Relaxed point defects in ScB2 (P6/mmm)

Each is one defect in a periodic cell, named by the atoms that it adds and removes. Nearby atoms may have rearranged, and its site needn't be the most stable one. Unless it was free, the lattice is the bulk crystal's, which may come from another functional.

Cu in place of one Sc atom (B54CuSc26), relaxed in r2SCAN:
81
Lattice="4.7133 8.1637 0 4.7133 -8.1637 0 0 0 -10.5789" pbc="T T T"
Cu 0.004 0.001 -10.567
B 4.716 -6.35 -8.783
B 4.716 -4.543 -8.826
B 3.141 -3.629 -8.83
B 6.292 -3.629 -8.83
B 3.137 -1.808 -8.826
B 6.296 -1.808 -8.826
B 1.572 -0.904 -8.783
B 4.716 -0.9 -8.83
B 7.86 -0.904 -8.783
B 1.572 0.908 -8.783
B 4.716 0.903 -8.83
B 7.86 0.908 -8.783
B 3.137 1.811 -8.826
B 6.296 1.811 -8.826
B 3.141 3.633 -8.83
B 6.292 3.633 -8.83
B 4.716 4.547 -8.826
B 4.716 6.353 -8.783
Sc 3.145 -5.441 -7.059
Sc 1.574 -2.719 -7.059
Sc 4.717 -2.719 -7.053
Sc 0.003 0.002 -7.057
Sc 3.145 0.002 -7.059
Sc 6.288 0.002 -7.059
Sc 1.574 2.723 -7.059
Sc 4.716 2.723 -7.053
Sc 3.146 5.444 -7.059
B 4.716 -6.346 -5.288
B 4.716 -4.532 -5.288
B 3.145 -3.627 -5.288
B 6.288 -3.627 -5.289
B 3.147 -1.813 -5.288
B 6.286 -1.813 -5.288
B 1.576 -0.906 -5.288
B 4.716 -0.905 -5.289
B 7.857 -0.906 -5.288
B 1.576 0.91 -5.288
B 4.716 0.908 -5.289
B 7.857 0.91 -5.288
B 3.147 1.817 -5.289
B 6.286 1.817 -5.288
B 3.145 3.63 -5.289
B 6.288 3.63 -5.289
B 4.716 4.535 -5.288
B 4.716 6.35 -5.288
Sc 3.145 -5.441 -3.518
Sc 1.574 -2.719 -3.518
Sc 4.717 -2.719 -3.524
Sc 0.003 0.002 -3.52
Sc 3.145 0.002 -3.518
Sc 6.288 0.002 -3.518
Sc 1.574 2.723 -3.518
Sc 4.716 2.723 -3.524
Sc 3.145 5.444 -3.518
B 4.716 -6.35 -1.793
B 4.716 -4.543 -1.751
B 3.137 -1.808 -1.751
B 6.296 -1.808 -1.751
B 1.572 -0.904 -1.793
B 7.86 -0.904 -1.793
B 1.572 0.908 -1.793
B 7.86 0.908 -1.793
B 3.137 1.811 -1.751
B 6.296 1.811 -1.751
B 4.716 4.547 -1.751
B 4.716 6.353 -1.793
B 3.141 -3.629 -1.747
B 6.292 -3.629 -1.747
B 4.716 -0.9 -1.747
B 4.716 0.903 -1.747
B 3.141 3.633 -1.747
B 6.292 3.633 -1.747
Sc 3.155 -5.459 0.001
Sc 1.564 -2.702 0.001
Sc 4.717 -2.719 0.001
Sc 3.124 0.002 0.001
Sc 6.308 0.002 0.001
Sc 1.564 2.705 0.001
Sc 4.716 2.723 0.001
Sc 3.155 5.462 0.001

Cu in place of one B atom (B53CuSc27), relaxed in r2SCAN:
81
Lattice="4.7133 8.1637 0 4.7133 -8.1637 0 0 0 -10.5789" pbc="T T T"
Cu 4.713 -6.35 -8.816
B 4.713 -4.359 -8.816
B 3.138 -3.602 -8.816
B 6.289 -3.602 -8.816
B 3.144 -1.813 -8.816
B 6.283 -1.813 -8.816
B 1.592 -0.924 -8.816
B 4.713 -0.907 -8.816
B 7.835 -0.924 -8.816
B 1.724 0.819 -8.816
B 7.703 0.819 -8.816
B 4.713 0.905 -8.816
B 3.167 1.805 -8.816
B 6.259 1.805 -8.816
B 3.148 3.632 -8.816
B 6.279 3.632 -8.816
B 4.713 4.535 -8.816
B 4.713 6.343 -8.816
Sc 1.571 -2.721 -7.049
Sc 4.713 -2.707 -7.038
Sc 3.155 -0.007 -7.038
Sc 6.272 -0.007 -7.038
Sc 1.61 2.743 -7.02
Sc 4.713 2.722 -7.049
Sc 7.817 2.743 -7.02
Sc 3.143 5.442 -7.049
Sc 4.713 8.119 -7.02
B 4.713 -6.35 -5.296
B 4.713 -4.534 -5.282
B 3.143 -3.624 -5.282
B 6.283 -3.624 -5.282
B 3.141 -1.815 -5.281
B 6.286 -1.815 -5.281
B 1.575 -0.908 -5.282
B 4.713 -0.907 -5.282
B 7.851 -0.908 -5.282
B 1.572 0.907 -5.282
B 4.713 0.908 -5.281
B 7.855 0.907 -5.282
B 3.145 1.811 -5.282
B 6.281 1.811 -5.282
B 3.147 3.631 -5.284
B 6.279 3.631 -5.284
B 4.713 4.535 -5.284
B 4.713 6.344 -5.284
Sc 3.143 -5.443 -3.526
Sc 1.572 -2.72 -3.526
Sc 4.713 -2.722 -3.526
Sc 7.854 -2.72 -3.526
Sc 0 0.001 -3.526
Sc 3.142 0 -3.526
Sc 6.285 0 -3.526
Sc 1.57 2.721 -3.526
Sc 4.713 2.72 -3.526
B 4.713 -6.35 -1.757
B 4.713 -4.534 -1.77
B 3.143 -3.624 -1.771
B 6.283 -3.624 -1.771
B 3.141 -1.815 -1.772
B 6.286 -1.815 -1.772
B 1.575 -0.908 -1.771
B 4.713 -0.907 -1.771
B 7.851 -0.908 -1.771
B 1.572 0.907 -1.77
B 4.713 0.908 -1.772
B 7.855 0.907 -1.77
B 3.145 1.811 -1.771
B 6.281 1.811 -1.771
B 3.147 3.631 -1.768
B 6.279 3.631 -1.768
B 4.713 4.535 -1.769
B 4.713 6.344 -1.768
Sc 1.571 -2.721 -0.004
Sc 4.713 -2.707 -0.014
Sc 3.155 -0.007 -0.014
Sc 6.272 -0.007 -0.014
Sc 1.61 2.743 -0.033
Sc 4.713 2.722 -0.004
Sc 7.817 2.743 -0.033
Sc 3.143 5.442 -0.004
Sc 4.713 8.119 -0.033
